Relaxed structures: I4/mmm Cs2HgO2(101) on R-3m RbTmO2(10-14)

3 cells of Cs2HgO2(101) on 4 of RbTmO2(10-14), with [13-1] along [4-40-1]; the film is strained by +4.1% and −0.6% in the plane and −1.1% along its normal. The learned potential PET-MAD placed the film on the substrate, for up to three pairs of terminations. DFT then relaxed up to 6 Å on each side of the interface, with the rest of the substrate held and the rest of the film rigid, and the same atoms of each slab alone.

The interface (30 Cs, 15 Hg, 94 O, 32 Rb and 32 Tm atoms), relaxed in r2SCAN+rVV10:
203
Lattice="6.8065 7.5617 0 -6.8065 7.5617 0 0 0 53.76" pbc="T T F"
Rb -1.694 4.292 6.711
Rb 1.709 4.292 6.711
Rb -1.694 11.854 6.711
Rb 1.709 11.854 6.711
O -3.406 6.624 7.025
O -0.003 6.624 7.025
O 3.4 6.624 7.025
O -0.003 14.185 7.025
Tm -5.106 8.023 7.301
Tm -1.703 8.023 7.301
Tm 1.7 8.023 7.301
Tm 5.104 8.023 7.301
O -0.001 2.032 7.409
O -3.405 9.594 7.409
O -0.001 9.594 7.409
O 3.402 9.594 7.409
O -5.105 8.194 9.486
O -1.702 8.194 9.486
O 1.701 8.194 9.486
O 5.104 8.194 9.486
Tm -0.001 2.183 9.693
Rb -3.401 5.848 9.694
Rb 0.002 5.848 9.694
Rb 3.406 5.848 9.694
Tm -3.404 9.745 9.693
Tm -0.001 9.745 9.693
Tm 3.403 9.745 9.693
Rb 0.003 13.409 9.694
O -1.703 3.636 9.981
O 1.701 3.636 9.981
O -1.703 11.197 9.981
O 1.701 11.197 9.981
O 0 2.214 12.047
O -3.403 9.775 12.047
O 0 9.776 12.047
O 3.403 9.775 12.047
Tm -1.702 3.684 12.303
Tm 1.702 3.684 12.303
Rb -5.105 7.465 12.303
Rb -1.702 7.465 12.303
Rb 1.702 7.465 12.303
Rb 5.105 7.465 12.303
Tm -1.702 11.246 12.303
Tm 1.702 11.246 12.303
O -3.403 5.154 12.558
O 0 5.154 12.558
O 3.403 5.154 12.558
O 0 12.716 12.558
O -1.702 3.746 14.565
O 1.702 3.746 14.565
O -1.702 11.307 14.565
O 1.702 11.307 14.565
Rb 0 1.435 14.821
Tm -3.403 5.216 14.821
Tm 0 5.216 14.821
Tm 3.403 5.216 14.821
Rb -3.403 8.997 14.821
Rb 0 8.997 14.821
Rb 3.403 8.997 14.821
Tm 0 12.778 14.821
O -5.105 6.686 15.076
O -1.702 6.686 15.076
O 1.702 6.686 15.076
O 5.105 6.686 15.076
O -3.403 5.277 17.083
O 0 5.277 17.083
O 3.403 5.277 17.083
O 0 12.839 17.083
Rb -1.702 2.967 17.339
Rb 1.702 2.967 17.339
Tm -5.105 6.748 17.339
Tm -1.702 6.748 17.339
Tm 1.702 6.748 17.339
Tm 5.105 6.747 17.339
Rb -1.702 10.528 17.339
Rb 1.702 10.528 17.339
O 0 0.656 17.594
O -3.403 8.218 17.594
O 0 8.218 17.594
O 3.403 8.218 17.594
O -5.105 6.809 19.601
O -1.702 6.809 19.601
O 1.702 6.809 19.601
O 5.105 6.809 19.601
Tm 0 0.718 19.857
Rb -3.403 4.498 19.857
Rb 0 4.498 19.857
Rb 3.403 4.498 19.857
Tm -3.403 8.279 19.857
Tm 0 8.279 19.857
Tm 3.403 8.279 19.857
Rb 0 12.06 19.857
O -1.702 2.188 20.112
O 1.702 2.188 20.112
O -1.702 9.749 20.112
O 1.702 9.749 20.112
O 0.002 0.796 22.095
O -3.396 8.358 22.117
O 0 8.361 22.124
O 3.398 8.357 22.114
Tm -1.699 2.183 22.365
Tm 1.701 2.186 22.365
Tm -1.701 9.77 22.37
Tm 1.704 9.767 22.37
Rb -1.704 6.147 22.489
Rb 1.709 6.149 22.492
Rb -5.116 6.164 22.514
Rb 5.116 6.166 22.517
O 0 3.73 22.595
O -3.411 11.296 22.609
O 0.003 11.299 22.614
O 3.415 11.295 22.607
O -1.695 2.325 24.613
O 1.698 2.329 24.614
O -1.703 9.911 24.628
O 1.709 9.909 24.626
Tm -3.382 3.817 24.706
Tm -0.001 3.799 24.687
Tm 3.386 3.822 24.71
Tm 0.004 11.405 24.718
O -1.689 5.141 25.202
O 1.691 5.145 25.194
O -1.708 12.724 25.155
O 1.714 12.722 25.159
Rb 0.007 7.758 25.445
Rb -3.407 7.724 25.522
Rb 3.424 7.724 25.574
Rb 0.019 0.201 25.927
Cs -4.417 5.042 27.941
Cs 0.095 5.09 27.851
Cs -2.181 12.591 27.961
O -4.586 7.846 28.204
O 4.747 7.844 28.209
O 0.111 7.842 28.361
Hg -4.524 9.676 28.904
Hg 4.704 9.674 28.914
Hg 0.111 9.698 28.977
O 0.11 11.557 29.65
O -2.144 3.937 29.676
O 2.343 3.94 29.663
Cs -2.165 6.91 30.278
Cs 2.367 6.904 30.282
Cs 0.102 14.456 30.319
Cs 0.1 3.792 31.736
Cs -2.185 11.346 31.741
Cs 2.389 11.348 31.742
O -4.421 6.635 32.33
O 0.101 6.639 32.32
O 4.63 6.633 32.333
Hg -4.438 8.469 33.037
Hg 0.1 8.469 33.037
Hg 4.638 8.469 33.037
O -2.174 2.686 33.845
O 2.364 2.686 33.845
O 0.095 10.247 33.845
Cs -2.167 5.576 34.37
Cs 2.37 5.576 34.37
Cs 0.102 13.138 34.37
Cs 0.095 2.557 35.834
Cs -2.173 10.119 35.834
Cs 2.364 10.119 35.834
O -4.43 5.449 36.361
O 0.108 5.449 36.361
O 4.645 5.449 36.361
Hg -4.438 7.228 37.167
Hg 0.1 7.228 37.167
Hg 4.638 7.228 37.167
O -4.443 9.007 37.974
O 0.095 9.007 37.974
O 4.633 9.007 37.974
Cs -2.167 4.336 38.499
Cs 2.37 4.336 38.499
Cs 0.102 11.898 38.499
Cs 0.095 1.317 39.964
Cs -2.173 8.878 39.964
Cs 2.364 8.878 39.964
O 0.108 4.209 40.49
O -2.161 11.771 40.49
O 2.376 11.771 40.49
Hg -4.438 5.988 41.297
Hg 0.1 5.988 41.297
Hg 4.638 5.988 41.297
O -4.443 7.767 42.104
O 0.095 7.767 42.104
O 4.633 7.767 42.104
Cs -2.167 2.985 42.79
Cs 2.37 2.985 42.79
Cs 0.102 10.547 42.79
Cs -2.172 7.435 44.143
Cs 2.366 7.435 44.143
Cs 0.097 14.997 44.143
O 0.112 2.67 45.15
O -2.157 10.231 45.15
O 2.381 10.231 45.15
Hg 0.105 4.609 45.578
Hg -2.164 12.171 45.578
Hg 2.374 12.171 45.578
O -4.443 6.526 45.925
O 0.095 6.526 45.925
O 4.633 6.526 45.925
Cs -4.431 9.109 46.823
Cs 0.106 9.109 46.823
Cs 4.644 9.109 46.823

The strained slab of I4/mmm Cs2HgO2(101) alone (30 Cs, 15 Hg and 30 O atoms), relaxed in r2SCAN+rVV10:
75
Lattice="6.8065 7.5617 0 -6.8065 7.5617 0 0 0 33.6" pbc="T T F"
Cs -4.426 5.236 7.266
Cs 0.111 5.236 7.266
Cs 4.649 5.236 7.266
O -4.422 7.823 8.146
O 0.115 7.823 8.146
O 4.653 7.823 8.146
Hg -4.425 9.741 8.486
Hg 0.113 9.741 8.486
Hg 4.651 9.741 8.486
O -2.159 4.126 8.88
O 2.379 4.126 8.88
O 0.11 11.688 8.88
Cs -2.155 6.922 9.911
Cs 2.383 6.922 9.911
Cs 0.114 14.484 9.911
Cs 0.112 3.803 11.233
Cs -2.156 11.365 11.233
Cs 2.381 11.365 11.233
O -4.423 6.561 11.971
O 0.114 6.561 11.971
O 4.652 6.561 11.971
Hg -4.427 8.411 12.64
Hg 0.111 8.411 12.64
Hg 4.648 8.411 12.64
O -2.163 2.629 13.448
O -4.432 10.19 13.448
O 0.106 10.19 13.448
Cs -2.157 5.519 13.973
Cs 2.381 5.519 13.973
Cs 0.112 13.081 13.973
Cs 0.106 2.5 15.437
Cs -2.163 10.062 15.437
Cs 2.375 10.062 15.437
O -4.419 5.392 15.964
O 0.118 5.392 15.964
O 4.656 5.392 15.964
Hg -4.427 7.171 16.77
Hg 0.111 7.171 16.77
Hg 4.649 7.171 16.77
O -4.432 8.95 17.577
O 0.106 8.95 17.577
O 4.643 8.95 17.577
Cs -2.157 4.279 18.102
Cs 2.381 4.279 18.102
Cs 0.112 11.84 18.102
Cs 0.106 1.26 19.567
Cs -2.163 8.821 19.567
Cs 2.375 8.821 19.567
O 0.118 4.152 20.093
O -2.151 11.714 20.093
O 2.387 11.714 20.093
Hg -4.427 5.931 20.899
Hg 0.111 5.931 20.899
Hg 4.648 5.931 20.899
O -4.432 7.71 21.707
O 0.106 7.71 21.707
O 4.643 7.71 21.707
Cs -2.157 2.928 22.393
Cs 2.381 2.928 22.393
Cs 0.112 10.49 22.393
Cs -2.161 7.378 23.745
Cs 2.377 7.378 23.745
Cs 0.108 14.94 23.745
O 0.123 2.612 24.753
O -2.146 10.174 24.753
O 2.391 10.174 24.753
Hg 0.115 4.552 25.181
Hg -2.153 12.114 25.181
Hg 2.384 12.114 25.181
O -4.432 6.469 25.528
O 0.106 6.469 25.528
O 4.643 6.469 25.528
Cs -4.421 9.052 26.426
Cs 0.117 9.052 26.426
Cs 4.655 9.052 26.426
